Relaxed structures: CaPb on amorphous Al2O3

The learned potential PET-MAD made the oxide and the electrode by melting and quenching. DFT then relaxed the atoms toward forces of 0.1 eV/Å.

A periodic stack of oxide and electrode (Al58Ca17O87Pb16), relaxed in r2SCAN:
178
Lattice="10.5 0 0 0 10.5 0 0 0 25.82" pbc="T T T"
O 1.669 2.108 0.038
Al 8.878 8.717 0.031
Al 3.006 6.039 0.327
O 6.395 3.423 0.419
O 9.189 4.527 0.49
Al 0.642 0.622 0.617
O 3.702 4.285 0.657
O 6.435 5.904 0.669
O 4.217 1.435 0.841
Al 5.972 1.764 0.799
O 1.943 9.934 1.015
Al 3.765 10.188 0.983
Al 3.052 2.739 1.126
O 1.29 6.06 1.135
Al 7.51 4.608 1.241
Al 5.846 7.581 1.22
Al 1.286 7.984 1.222
O 9.944 8.171 1.412
O 4.167 6.835 1.611
Al 10.301 5.333 1.697
O 5.168 9.461 1.796
O 10.432 1.287 2.086
O 6.435 1.348 2.445
O 9.009 6.134 2.672
O 6.825 7.729 2.674
O 8.334 9.808 2.7
O 2.555 2.538 2.827
O 7.611 3.992 2.889
O 0.417 4.233 2.921
O 2.068 7.929 2.868
Al 8.674 7.978 2.873
Al 6.54 10.066 2.895
Al 0.778 2.523 3.053
Al 3.467 6.737 3.264
Al 9.477 0.517 3.525
Al 6.856 2.611 3.741
O 2.919 5.143 3.814
Al 8.289 5.167 4.124
O 8.148 1.467 4.33
O 5.176 3.063 4.316
Al 3.327 3.332 4.323
Al 1.313 8.549 4.329
Al 6.39 7.63 4.426
O 10.422 9.659 4.432
O 0.142 1.734 4.452
Al 1.095 5.116 4.476
O 4.48 7.448 4.608
O 8.361 7.775 4.632
O 6.237 9.501 4.571
O 6.715 5.889 4.846
O 9.815 5.102 5.086
O 1.248 6.886 5.092
O 1.737 3.629 5.318
O 2.485 9.418 5.301
O 7.555 3.601 5.512
O 3.575 1.829 5.7
Al 0.722 2.329 5.995
Al 3.682 8.288 5.994
Al 8.256 1.955 6.1
Al 5.179 2.501 6.085
Al 10.363 10.073 6.248
Al 8.568 7.691 6.346
Al 6.255 9.989 6.315
O 6.457 1.291 6.398
Al 6.692 4.938 6.397
Al 2.984 0.346 6.493
O 1.185 0.724 6.645
O 4.524 9.684 6.713
O 8.972 0.447 6.814
O 9.77 2.971 6.773
O 10.228 8.338 6.794
Al 9.582 4.766 6.854
Al 1.075 7.076 6.901
O 5.275 4.03 6.964
O 8.2 6.005 7.011
O 7.155 8.566 6.961
O 2.693 7.625 7.309
O 0.442 5.612 7.599
Ca 7.264 7.402 9.043
Ca 9.066 0.759 9.284
Pb 3.066 1.331 9.336
Ca 4.841 4.103 9.275
Ca 3.171 8.616 9.36
Pb 7.975 4.073 9.704
Ca 0.541 5.229 9.892
Pb 5.897 0.173 10.129
Pb 9.799 8.276 10.751
Pb 3.119 6.25 11.235
Pb 1.252 0.05 11.6
Pb 5.814 7.944 11.726
Pb 2.66 3.265 11.853
Pb 6.628 2.581 12.039
Pb 10.024 2.692 12.091
Ca 8.307 5.96 12.376
Ca 8.247 10.176 12.908
Ca 4.192 0.591 13.138
Ca 1.183 7.71 13.461
Ca 4.839 4.988 13.585
Pb 10.077 4.925 14.799
Pb 5.503 8.215 14.781
Ca 7.961 2.584 15.136
Pb 0.268 0.321 15.207
Pb 5.766 0.617 16.427
Pb 4.789 3.489 16.482
Ca 7.363 6.129 16.54
Pb 0.142 7.512 16.522
Ca 2.978 9.403 16.484
Ca 1.106 3.038 16.764
Ca 2.989 6.023 17.029
Ca 8.415 9.686 17.134
Al 0.613 0.36 18.243
O 3.705 7.888 18.201
O 2.297 10.236 18.514
Ca 3.845 1.598 18.918
O 0.791 2.046 18.88
O 6.762 7.055 18.854
O 1.866 5.229 19.036
O 9.837 9.883 19.036
Al 0.745 6.615 19.084
Al 5.046 7.351 19.21
O 5.978 2.811 19.623
O 4.575 5.604 19.63
Al 2.896 8.951 19.579
O 9.656 6.977 19.972
Al 5.788 4.437 20.216
Al 7.867 6.813 20.212
Al 3.022 4.808 20.284
O 1.836 7.644 20.261
Al 9.652 8.78 20.346
O 4.62 8.675 20.379
Al 0.811 2.744 20.502
O 2.671 3.016 20.636
O 7.586 0.619 21.012
Al 6.364 1.882 21.036
O 7.138 5.386 21.044
O 7.982 8.397 21.077
O 2.644 10.117 21.123
O 0.292 4.268 21.17
O 4.796 1.106 21.589
O 10.492 1.481 21.572
O 4.862 3.876 21.661
O 10.487 9.296 21.782
Al 4.308 9.68 21.84
O 3.076 5.632 21.902
Al 2.325 7.204 21.916
Al 3.635 2.425 22.102
O 7.527 2.842 22.074
Al 7.402 9.717 22.063
Al 1.25 0.14 22.177
Al 8.815 1.562 22.223
Al 7.377 4.525 22.648
Al 0.152 5.134 22.635
O 0.79 6.818 22.758
O 3.409 8.3 22.81
O 2.197 1.515 22.922
O 5.87 9.509 22.938
Al 4.291 4.92 23.123
O 8.415 0.075 23.258
O 8.966 4.961 23.327
Al 0.057 8.382 23.314
O 3.491 3.398 23.661
O 6.047 4.762 23.782
O 1.317 9.605 23.799
O 0.742 4.096 24.05
O 9.101 2.324 24.185
Al 1.924 2.754 24.176
O 9.34 7.974 24.397
Al 2.81 8.829 24.384
Al 9.565 3.929 24.678
O 4.061 5.875 24.674
Al 5.961 9.646 24.745
Al 8.417 0.871 24.829
O 4.208 9.651 25.125
O 6.694 0.728 25.334
Al 5.35 4.809 25.511
O 2.296 7.678 25.572
O 6.977 8.565 25.791
O 9.573 10.445 25.769

A periodic stack of oxide and electrode (Al58Ca17O87Pb16), relaxed in r2SCAN:
178
Lattice="10.5 0 0 0 10.5 0 0 0 26.3542" pbc="T T T"
O 5.14 2.28 0.143
O 0.099 7.25 0.11
O 4.425 5.228 0.192
O 7.262 4.004 0.315
O 6.296 10.169 0.298
O 0.883 1.458 0.533
Al 1.172 3.237 0.531
Al 6.154 8.479 0.474
Al 5.589 3.954 0.678
O 7.888 7.942 0.779
Al 6.16 1.131 1.124
Al 2.858 5.183 1.052
O 0.869 9.395 1.214
O 10.155 3.781 1.334
Al 8.408 3.299 1.374
O 2.676 3.478 1.602
O 4.909 8 1.552
O 7.884 1.578 1.678
Al 0.713 7.724 1.877
Al 1.262 0.417 1.977
O 2.025 6.432 1.975
O 5.366 3.958 2.492
O 9.685 6.749 2.509
Al 8.103 7.577 2.523
O 5.195 1.299 2.605
O 2.776 0.858 2.722
Al 9.963 4.981 2.727
Al 3.781 2.608 2.759
Al 8.589 0.486 2.926
O 8.303 4.309 2.873
O 6.659 6.63 3.047
O 10.376 0.597 3.071
Al 5.023 7.483 3.185
O 8.081 9.249 3.245
Al 6.681 4.854 3.405
Al 4.233 0.104 3.481
O 0.883 4.827 3.751
Al 2.058 6.316 3.834
O 1.189 7.911 3.834
O 3.888 6.336 3.934
O 4.833 9.045 4.083
O 3.175 3.18 4.377
O 8.389 1.164 4.526
Al 10.43 0.765 4.874
O 4.202 0.885 5.03
O 0.283 2.472 5.136
Al 1.611 3.771 5.061
O 6.941 4.8 5.131
Al 8.125 9.085 5.102
O 8.155 7.414 5.372
Al 0.709 8.681 5.385
O 9.728 9.686 5.45
O 1.527 10.324 5.472
O 2.191 5.756 5.607
Al 4.249 2.585 5.784
Al 3.999 6.033 5.829
Al 5.222 9.007 5.923
Al 7.404 1.306 5.971
O 6.825 9.998 5.955
Al 8.029 5.886 6.117
O 5.167 7.287 6.093
O 6.056 2.424 6.168
O 9.612 5.073 6.23
Al 3.01 0.359 6.262
O 4.504 4.383 6.312
Al 9.936 3.31 6.51
Al 6.213 4.153 6.663
O 0.57 7.573 6.72
O 1.135 3.92 6.879
Al 0.791 5.792 6.918
O 3.108 1.939 6.982
O 8.689 2.126 7.016
O 4.026 9.67 7.031
O 7.206 5.265 7.584
Ca 2.43 3.07 8.716
Ca 0.17 8.323 8.845
Pb 3.201 6.671 9.037
Ca 8.576 1.372 9.222
Ca 4.153 9.928 9.281
Ca 7.213 5.466 9.82
Pb 5.525 2.36 9.98
Pb 0.57 5.281 9.963
Pb 0.934 0.52 10.422
Pb 8.109 9.147 10.904
Pb 5.324 7.562 11.392
Ca 3.84 4.765 11.738
Ca 2.145 8.249 11.867
Pb 9.681 6.835 12.119
Ca 9.896 3.304 12.259
Ca 3.092 1.383 12.598
Pb 6.487 3.037 12.851
Ca 6.107 9.916 13.483
Ca 10.098 10.132 13.562
Ca 7.247 6.136 14.063
Pb 4.01 6.84 14.185
Ca 0.984 6.04 14.71
Pb 1.103 2.719 14.951
Pb 4.148 3.512 15.027
Pb 2.84 9.778 14.996
Pb 8.275 1.924 15.276
Pb 7.997 9.364 16.19
Pb 6.898 4.287 16.615
Ca 5.393 0.859 16.894
Pb 9.07 6.474 17.08
Ca 5.385 7.453 17.05
Ca 0.573 8.964 17.27
Ca 0.418 3.984 17.996
O 4.107 7.778 18.997
O 5.521 0.072 19.147
O 9.219 3.069 19.208
Al 7.678 3.908 19.186
O 1.398 8.009 19.261
O 2.14 5.17 19.409
Al 2.703 6.839 19.605
Al 4.46 9.32 19.838
O 1.177 2.498 19.969
Al 9.16 6.613 20.029
O 0.093 0.035 20.086
O 2.901 10.301 20.064
Al 6.564 0.996 20.229
O 6.486 2.817 20.195
Al 9.874 1.834 20.262
O 7.805 5.408 20.255
Al 1.398 9.375 20.303
O 8.271 0.745 20.355
O 3.583 2.764 20.463
O 8.665 8.212 20.484
Al 2.15 3.91 20.586
Al 2.445 1.393 20.668
Al 9.097 9.787 20.891
Al 5.066 3.512 20.98
O 5.176 5.227 21.086
O 2.776 6.831 21.466
O 4.869 8.736 21.452
O 10.17 6.224 21.604
Al 6.816 5.537 21.705
O 5.88 0.675 21.826
O 9.88 2.437 21.955
O 1.137 8.857 21.96
Al 1.142 7.094 22.183
O 1.757 1.098 22.27
Al 4.375 7.117 22.347
O 2.075 3.85 22.394
O 9.456 10.098 22.627
O 6.221 6.871 22.677
O 5.049 3.214 22.783
O 7.989 4.718 22.83
Al 5.265 9.763 22.923
Al 0.839 2.59 23.139
Al 8.76 3.126 23.142
Al 0.732 10.297 23.051
Al 5.976 1.78 23.2
Al 9.624 5.662 23.327
Al 3.521 3.962 23.519
O 7.708 1.748 23.717
O 3.996 5.697 23.738
O 4.094 8.548 23.735
O 6.962 9.379 23.664
O 0.76 6.474 23.8
O 10.149 3.958 23.912
Al 7.012 7.63 24.002
Al 8.372 10.485 23.966
O 4.934 0.708 24.079
O 0.263 1.234 24.261
O 8.653 7.069 24.379
O 1.292 9.438 24.543
O 3.005 2.789 24.726
Al 2.948 9.049 25.041
Al 4.38 6.504 25.274
Al 3.95 1.425 25.375
O 5.907 7.401 25.387
O 9.276 9.809 25.42
Al 1.28 6.455 25.451
Al 0.481 0.114 25.691
O 2.834 7.334 25.674
Al 9.157 8.035 25.859
O 3.184 10.494 25.972
O 1.631 4.853 26.129

A periodic stack of oxide and electrode (Al58Ca17O87Pb16), relaxed in r2SCAN:
178
Lattice="10.5 0 0 0 10.5 0 0 0 27.1417" pbc="T T T"
O 7.902 9.844 0.036
Al 3.627 1.464 0.232
O 4.543 2.992 0.287
O 5.602 7.712 0.368
Al 9.184 5.513 0.466
Al 1.952 5.747 0.486
O 4.976 0.13 0.551
Al 4.339 8.984 0.645
O 8.594 3.803 0.734
Al 9.746 9.849 0.711
Al 6.191 3.375 0.799
O 1.113 9.838 0.915
Al 6.683 0.192 0.967
O 9.763 1.069 1.026
O 7.079 1.88 1.024
O 0.31 5.254 0.992
O 8.113 6.664 1.049
O 2.071 7.354 1.282
Al 1.126 1.089 1.506
Al 6.491 6.613 1.529
O 5.711 4.976 1.628
Al 8.805 2.33 1.813
O 2.931 1.471 2.044
O 2.468 4.728 2.018
O 9.431 8.92 2.156
O 3.895 9.071 2.364
O 0.288 2.7 2.53
Al 0.78 4.411 2.529
Al 4.125 4.927 2.525
O 6.709 9.854 2.58
Al 2.783 7.763 2.868
Al 7.947 8.625 3.1
O 6.738 7.28 3.179
O 0.721 0.307 3.335
O 4.07 6.541 3.256
O 8.029 2.327 3.355
Al 3.596 2.113 3.531
Al 0.092 9.17 3.51
Al 5.107 9.83 3.512
O 4.463 3.696 3.741
O 5.051 1.087 3.859
O 0.084 4.973 3.965
Al 0.623 1.865 4.128
O 1.499 8.153 4.074
Al 6.797 1.642 4.36
Al 5.398 7.11 4.383
O 9.107 8.661 4.455
O 2.194 2.651 4.567
O 4.969 8.702 4.788
O 7.461 0.361 5.282
Al 5.098 4.043 5.41
O 5.75 5.698 5.388
O 10.253 1.57 5.583
O 6.417 2.896 5.589
Al 10.115 5.149 5.603
O 2.303 5.884 5.643
Al 2.284 4.147 5.835
Al 1.488 7.401 5.835
O 8.467 4.757 6.096
O 10.283 6.861 6.076
Al 9.003 8.109 6.136
Al 8.843 0.645 6.21
O 0.638 3.909 6.513
O 3.833 3.78 6.557
Al 7.068 5.835 6.631
O 7.516 7.45 6.598
Al 7.602 3.365 6.833
O 9.527 9.643 6.831
Al 0.035 2.381 7.237
O 1.615 8.521 7.213
O 8.677 2.103 7.373
O 6.613 4.512 7.742
Al 0.446 9.688 7.943
O 0.587 0.96 8.096
Ca 4.624 4.097 8.816
Ca 2.136 7.448 9.408
Pb 5.433 7.114 9.901
Pb 1.145 4.216 9.961
Ca 10.198 1.356 10.241
Pb 9.625 8.698 10.155
Pb 3.03 1.582 10.297
Ca 8.745 5.678 10.336
Ca 6.688 9.835 11.158
Pb 5.652 2.437 11.612
Pb 1.675 9.689 11.799
Ca 3.228 5.012 12.387
Pb 6.352 5.534 12.361
Pb 4.305 8.155 12.593
Pb 0.043 4.956 13.157
Ca 9.705 8.301 13.307
Ca 1.287 1.79 13.707
Ca 7.916 3.245 13.709
Ca 5.192 0.448 14.348
Pb 8.478 0.575 15.047
Ca 2.367 7.832 15.177
Pb 7.054 8.324 15.159
Pb 2.101 4.462 15.582
Ca 5.281 5.612 15.569
Pb 2.703 0.412 16.241
Ca 9.327 5.84 16.373
Pb 10.248 9.257 16.634
Pb 7.364 3.07 16.988
Pb 4.864 8.76 17.284
Ca 0.131 2.11 17.361
Ca 4.2 2.709 17.911
Ca 7.406 0.059 18.366
O 9.191 5.769 18.59
Ca 2.184 9.665 18.969
O 10.313 2.713 19.576
Al 9.647 4.367 19.603
Al 9.833 7 19.684
O 0.587 8.208 19.867
O 3.936 3.618 20.023
O 0.268 5.532 20.426
O 8.615 0.451 20.492
O 2.618 0.921 20.539
O 8.492 7.814 20.619
O 6.329 5.844 20.743
Al 9.229 2.069 20.855
O 8.463 3.769 20.878
Al 4.829 4.848 20.947
Al 2.886 2.573 21.027
O 2.836 8.829 21.34
Al 1.696 5.428 21.448
O 3.479 5.927 21.426
Al 8.774 9.447 21.384
Al 3.893 10.431 21.387
Al 1.121 8.419 21.492
Al 6.988 7.342 21.695
Al 7.302 4.723 21.757
O 1.797 3.738 21.936
O 5.829 3.869 22.206
Al 3.623 7.509 22.34
O 5.364 7.805 22.344
O 10.382 9.426 22.255
O 1.346 6.913 22.397
O 7.433 9.079 22.482
O 3.704 2.326 22.567
O 9.493 2.022 22.662
O 7.791 6.061 22.838
Al 5.796 9.42 23.141
O 4.162 10.188 23.158
Al 5.291 2.55 23.319
Al 2.751 3.527 23.631
O 6.629 1.462 23.662
O 10.206 4.993 23.74
Al 10.293 3.224 23.799
Al 8.329 1.321 23.928
Al 10.449 9.341 24.047
O 2.415 5.25 24.089
Al 0.917 6.307 24.115
O 3.201 7.821 24.066
O 10.077 7.563 24.175
Al 8.768 6.316 24.329
O 1.366 2.581 24.361
O 8.94 10.226 24.528
O 4.329 3.435 24.58
O 1.387 10.091 24.705
Al 3.624 9.575 24.82
O 5.487 9.053 24.925
O 8.98 2.642 24.986
O 5.051 6.098 25.247
Al 3.249 6.419 25.23
O 7.651 7.537 25.232
Al 1.829 1.182 25.392
O 3.534 0.769 25.604
Al 5.946 7.523 25.68
Al 8.474 8.98 25.776
O 8.898 5.327 25.854
O 1.489 6.793 25.945
Al 4.738 4.341 26.017
Al 8.211 3.727 26.099
O 6.506 3.964 26.27
O 10.103 8.739 26.474
O 3.192 8.757 26.477
O 3.324 5.252 26.672
Al 1.441 8.434 26.972
O 1.772 1.749 27.058
